Relaxed structures: amorphous Co55B22Hf18Sc5

A learned potential made each cell by melting and quenching, and DFT then relaxed it at 0 K.

A cell of the glass, with its volume free (22 B, 55 Co, 18 Hf and 5 Sc atoms), relaxed in r2SCAN:
100
Lattice="10.5891 0 0 0 10.5891 0 0 0 10.5891" pbc="T T T"
B 6.436 1.323 0.081
Co 4.99 3.9 0.126
Co 0.251 6.328 0.139
Co 1.214 4.091 0.164
B 2.861 10.131 0.259
Co 7.301 10.059 0.39
Co 9.622 9.712 0.557
Co 1.073 0.379 0.782
B 3.048 4.569 0.785
Co 4.515 5.981 0.759
Co 4.875 10.559 0.765
Co 3.522 8.34 0.919
Hf 2.918 2.07 1.03
Co 7.083 3.24 0.984
B 5.261 2.087 1.05
Co 9.085 4.863 1.318
Sc 9.881 2.224 1.366
Hf 8.261 7.384 1.368
Hf 1.064 8.4 1.458
B 6.422 9.196 1.869
Co 6.482 5.542 1.961
B 8.299 9.728 2.166
Co 1.523 4.057 2.409
B 4.732 9.61 2.435
Co 2.796 10.196 2.36
Co 5.316 7.682 2.468
Sc 6.842 1.104 2.576
Co 0.117 6.187 2.624
Hf 2.883 6.211 2.73
Hf 4.808 3.74 2.816
Co 0.436 10.568 3.001
Co 4.351 1.104 3.223
Co 9.646 8.399 3.17
B 3.488 8.487 3.178
Co 1.942 1.728 3.35
Co 7.516 3.905 3.29
Co 9.868 3.986 3.486
Co 8.484 5.998 3.625
Co 8.925 0.266 3.72
Co 7.326 8.71 3.715
B 10.328 1.941 3.762
Co 1.548 8.21 3.887
B 0.995 5.116 4.235
Co 5.035 9.429 4.364
Co 3.05 4.374 4.522
Hf 5.971 6.496 4.508
Co 5.952 2.43 4.694
Co 8.506 2.3 4.772
Co 1.063 3.217 4.824
Co 0.015 6.729 4.957
Hf 2.394 10.25 5.11
B 4.763 0.789 5.176
Co 3.653 7.751 5.272
Co 0.177 1.121 5.443
Co 3.315 2.256 5.363
Hf 9.994 9.334 5.443
Co 8.347 7.336 5.463
Hf 7 10.515 5.595
Co 7.398 4.532 5.735
B 1.417 7.92 5.838
Hf 9.844 4.581 6.174
B 7.038 2.629 6.295
Sc 5.051 4.308 6.392
Sc 2.228 5.662 6.498
Co 4.361 9.95 6.694
Co 5.337 1.713 7
Sc 8.955 1.35 7.335
Hf 1.35 2.153 7.298
Co 2.452 8.308 7.412
Co 8.436 9.287 7.423
Co 4.659 7.612 7.536
Co 0.61 10.069 7.456
Hf 7.255 6.68 7.696
B 2.558 10.258 7.693
Hf 10.53 7.216 7.803
B 3.832 0.838 7.997
Co 8.751 4.824 8.401
Co 0.799 4.839 8.468
Hf 6.223 10.403 8.6
Hf 6.645 3.231 8.76
Co 4.988 5.661 8.785
B 9.937 9.31 8.938
Hf 3.235 3.6 8.97
Co 3.841 9.44 9.148
Co 10.07 2.928 9.169
Co 2.328 0.826 9.305
B 8.557 10.286 9.347
Co 10.441 0.665 9.429
Co 8.201 8.217 9.538
Co 4.681 1.615 9.606
Hf 2.656 6.661 9.61
Co 1.335 9.072 9.578
B 8.987 6.359 9.718
Co 8.256 1.585 9.984
B 1.136 2.237 9.956
B 9.929 4.784 9.964
B 10.079 7.991 10.149
B 8.519 3.71 10.242
Co 7.09 5.539 10.213
Hf 5.676 7.943 10.293

A cell of the glass, with its volume free (22 B, 55 Co, 18 Hf and 5 Sc atoms), relaxed in r2SCAN:
100
Lattice="10.594 0 0 0 10.594 0 0 0 10.594" pbc="T T T"
Co 8.841 1.483 0.141
B 3.38 3.33 0.238
Co 1.818 2.11 0.549
Co 9.36 9.975 0.493
Sc 6.204 0.86 0.737
Co 7.259 8.592 0.747
B 6.461 3.59 0.88
Hf 8.231 5.664 0.99
B 0.192 0.77 1.067
Hf 10.351 3.381 1.118
Co 0.57 5.965 1.243
B 7.939 2.899 1.437
Co 4.835 4.532 1.555
Co 2.597 7.509 1.627
Co 9.532 7.887 1.61
Co 2.296 4.288 1.655
Hf 2.576 0.116 1.838
Co 4 2.334 1.969
Hf 5.492 6.982 2.032
Co 0.229 9.727 2.322
Co 5.378 9.674 2.287
B 3.327 5.865 2.352
B 0.741 7.694 2.389
B 3.769 8.678 2.477
Sc 8.723 0.777 2.687
B 2.13 2.595 2.659
B 7.175 9.129 2.798
Co 0.493 1.636 2.868
B 5.033 0.949 2.952
Co 7.859 7.233 2.997
Co 8.952 3.568 3.159
Hf 6.452 3.026 3.304
Co 9.871 5.806 3.273
B 7.952 5.288 3.481
Co 1.668 6.241 3.586
Co 2.005 8.791 3.607
Co 6.626 0.226 3.952
Hf 3.651 4.233 4.034
Co 6.115 5.546 4.054
Co 3.891 7.148 4.103
Co 10.368 7.957 4.177
Co 2.551 1.65 4.411
Sc 0.652 3.76 4.495
Co 6.208 8.188 4.469
Co 8.475 9.202 4.456
Hf 4.011 9.913 4.474
Co 4.785 1.618 5.008
Co 9.396 2.087 4.995
Hf 0.433 10.529 4.968
B 8.345 0.428 5.123
B 0.194 6.283 5.102
Co 8.192 6.815 5.251
Co 5.543 3.635 5.74
Hf 8.107 4.346 5.712
B 4.773 8.194 5.804
Co 7.23 1.934 5.962
Hf 2.097 7.887 6.019
Co 1.755 5.332 6.129
Co 2.956 3.264 6.407
Hf 5.008 5.936 6.363
Hf 6.415 10.123 6.424
Co 0.797 2.074 6.722
Co 9.246 0.449 6.899
Co 6.638 7.692 6.924
Co 10.18 5.714 6.955
Hf 9.541 8.241 6.959
Hf 2.921 0.515 7.068
Co 5.155 1.941 7.334
B 8.012 6.272 7.257
Co 9.288 2.941 7.53
Co 4.33 8.828 7.551
B 4.478 3.73 7.664
Co 0.778 9.772 7.663
Co 3.139 5.278 7.947
Co 6.58 3.994 7.969
B 3.243 7.355 8.335
Co 1.293 7.02 8.354
B 2.432 8.934 8.382
Hf 7.409 1.428 8.542
Co 8.639 4.957 8.643
Sc 0.904 4.18 8.707
Co 3.018 2.54 8.809
B 4.951 4.912 8.786
Co 5.098 6.905 8.84
Co 4.864 0.481 9.049
Co 6.413 9.22 8.952
Co 8.669 9.694 8.951
Sc 0.203 1.145 9.13
Co 7.745 7.162 9.091
Co 2.6 0.064 9.656
Co 10.134 6.432 9.783
Co 5.191 3.032 9.91
Co 7.826 3.387 10.053
Co 6.171 5.271 10.23
B 8.986 8.08 10.316
Hf 3.177 5.861 10.41
B 6.254 7.26 10.36
Hf 0.977 8.639 10.432
B 3.751 1.583 10.514
Hf 4.253 8.855 10.48

A cell of the glass, with its volume free (22 B, 55 Co, 18 Hf and 5 Sc atoms), relaxed in r2SCAN:
100
Lattice="10.556 0 0 0 10.556 0 0 0 10.556" pbc="T T T"
Sc 9.115 5.858 0.072
Co 5.146 6.332 0.224
Co 3.065 2.402 0.315
B 4.34 0.5 0.603
Co 5.512 2.225 0.621
Co 7.094 4.065 0.577
Co 8.149 1.759 0.891
Co 8.854 10.027 0.875
Co 7.466 7.949 0.954
Co 10.189 7.89 1.164
B 6.855 5.979 1.346
Sc 2.54 6.99 1.313
Co 2.177 0.522 1.432
B 1.343 2.328 1.533
Hf 6.433 10.412 1.704
Hf 4.562 4.512 1.82
Co 10.442 0.714 1.956
Sc 9.635 3.487 2.038
Co 0.449 5.683 1.985
Co 3.717 9.507 2.006
Co 1.952 3.931 2.404
Co 6.734 2.498 2.63
Hf 3.978 1.699 2.743
Hf 5.483 7.385 2.827
Co 1.167 9.414 2.819
B 0.483 7.451 2.924
Co 9.243 9.064 2.916
Co 6.931 4.76 2.984
Hf 8.623 6.673 3.187
Co 8.609 0.798 3.393
B 4.889 9.755 3.584
Co 7.001 9.11 3.921
Hf 1.022 1.745 3.988
Co 3.54 5.52 3.957
B 2.917 3.604 4.094
Hf 2.774 7.975 4.102
B 10.29 10.192 4.154
Co 8.607 2.889 4.309
Co 4.887 3.471 4.464
Hf 0.85 5.253 4.459
B 5.696 5.353 4.472
Co 3.229 0.01 4.583
B 6.769 3.658 4.706
Hf 6.183 1.075 4.831
Co 0.276 8.069 4.775
B 1.223 9.976 5.064
Co 8.131 5.032 5.202
Co 8.823 9.138 5.346
Co 3.279 2.061 5.497
Co 5.057 8.983 5.45
Co 4.575 6.69 5.684
Hf 7.065 7.233 5.996
Co 9.919 3.703 6.079
B 6.904 9.649 6.1
Hf 9.388 0.978 6.196
B 1.288 2.702 6.199
Co 3.119 4.204 6.206
Co 9.642 6.504 6.245
Co 2.601 9.037 6.329
Co 7.476 2.88 6.472
Co 5.802 4.81 6.476
Co 1.527 0.766 6.616
B 1.139 4.318 6.813
Co 5.153 2.627 6.98
Sc 2.322 6.502 6.968
B 4.232 8.177 7.202
Hf 4.254 0.154 7.336
Co 6.939 0.583 7.336
Hf 0.261 8.69 7.323
Co 8.338 9.184 7.649
B 9.078 2.889 7.796
Hf 7.925 5.039 7.921
Co 5.998 8.941 7.876
Co 2.935 2.428 8.149
Co 0.499 2.724 8.084
B 2.243 4.386 8.143
Co 5.171 6.628 8.075
Co 10.54 5.252 8.191
B 1.944 10.168 8.181
B 9.223 7.037 8.325
Co 10.359 0.275 8.467
Co 2.718 8.403 8.698
B 1.503 1.203 8.946
Hf 6.91 2.452 9.044
Hf 4.526 4.3 9.087
Co 7.262 7.322 9.068
Co 8.358 0.456 9.423
B 4.481 1.84 9.371
Co 2.924 6.21 9.481
Co 0.705 7.028 9.459
Co 5.785 0.24 9.585
Co 3.162 0.331 9.61
Co 9.287 3.306 9.722
Co 9.243 8.564 9.687
B 7.21 9.32 9.768
B 6.749 5.654 10.024
Hf 4.707 8.66 10.267
Hf 1.361 4.191 10.362
Sc 1.053 9.541 10.416
Co 0.234 1.745 10.485

A cell of the glass, with its volume free (22 B, 55 Co, 18 Hf and 5 Sc atoms), relaxed in r2SCAN:
100
Lattice="10.5651 0 0 0 10.5651 0 0 0 10.5651" pbc="T T T"
Hf 4.568 6.664 0.083
Co 1.205 9.444 0.091
Co 7.385 6.429 0.182
B 2.29 7.707 0.198
B 7.76 8.396 0.182
Co 5.469 2.024 0.355
Co 6.239 4.208 0.454
Hf 0.224 1.176 0.741
Co 7.867 1.863 0.703
Hf 1.809 5.239 0.696
Co 9.166 9.724 0.664
Co 3.244 2.068 0.768
Co 10.269 3.569 0.761
Co 3.552 9.09 0.803
Co 9.798 5.754 1.03
Co 6.072 8.364 1.312
Co 5.17 0.181 1.63
B 6.363 5.814 1.778
Co 1.765 3.032 2.194
Hf 8.133 4.089 2.317
Co 3.302 6.87 2.327
Hf 0.974 7.797 2.304
Sc 2.377 0.313 2.418
Hf 4.474 4.166 2.352
Co 6.274 2.174 2.54
Sc 8.44 7.228 2.556
B 10.336 2.865 2.742
Co 8.885 1.499 2.779
Co 10.146 9.934 2.809
Co 0.035 4.918 2.977
Co 4.19 9.2 2.992
Hf 7.25 10.102 3.039
Co 5.523 6.968 3.16
Co 2.392 5.049 3.612
Co 0.541 1.35 4.042
B 0.913 3.388 4.007
Co 6.65 5.107 4.063
B 3.496 7.854 4.15
Co 1.869 9.302 4.229
Hf 4.65 0.933 4.334
B 0.126 6.417 4.301
Co 2.637 2.581 4.478
Co 10.059 8.237 4.572
Co 5.602 8.682 4.631
Co 7.045 1.96 4.692
Co 4.982 3.588 4.876
B 0.171 10.13 4.879
Co 8.82 0.111 5.046
Co 8.962 5.609 5.032
Co 1.989 7.004 5.032
Hf 9.367 2.959 5.075
Co 0.792 4.837 5.382
Hf 4.58 6.164 5.518
B 3.063 4.205 5.606
Hf 7.741 7.747 5.633
Co 3.537 8.801 5.949
Co 6.602 10.367 5.881
Hf 2.174 0.376 6.146
B 3.631 2.525 6.146
B 10.039 9.288 6.299
Co 5.427 1.751 6.612
Hf 7.038 4.352 6.569
B 4.596 10.402 6.804
Co 10.236 0.69 6.883
Co 7.89 1.358 6.873
B 9.592 4.715 6.905
Hf 0.069 6.932 6.852
Co 2.452 5.5 7.035
B 2.446 7.546 7.048
Co 5.696 8.652 7.032
Hf 1.245 3.072 7.111
Co 4.383 4.008 7.331
B 6.354 6.777 7.504
Co 9.275 2.964 7.73
Co 8.275 6.355 7.904
Co 4.3 7.036 7.866
Co 0.616 9.138 8.005
Hf 8.297 9.548 8.176
Sc 3.64 1.804 8.562
Co 5.652 10.545 8.558
Co 0.273 4.911 8.73
B 3.769 5.409 8.691
Hf 3.237 9.226 8.745
Co 1.128 0.813 8.807
Sc 6.567 2.391 8.802
Co 5.954 5.321 8.805
B 2.312 4.554 8.87
Co 2.063 6.789 9.011
Co 6.361 8.001 9.232
Co 9.065 1.169 9.328
B 10.47 2.67 9.299
B 10.26 10.063 9.522
Hf 8.488 4.415 9.641
Co 1.726 3.02 9.941
Sc 10.061 7.496 9.904
Co 4.065 3.993 10.011
B 2.484 0.417 10.335
B 5.218 9.362 10.298
B 4.255 0.296 10.355
Co 7.018 10.338 10.515
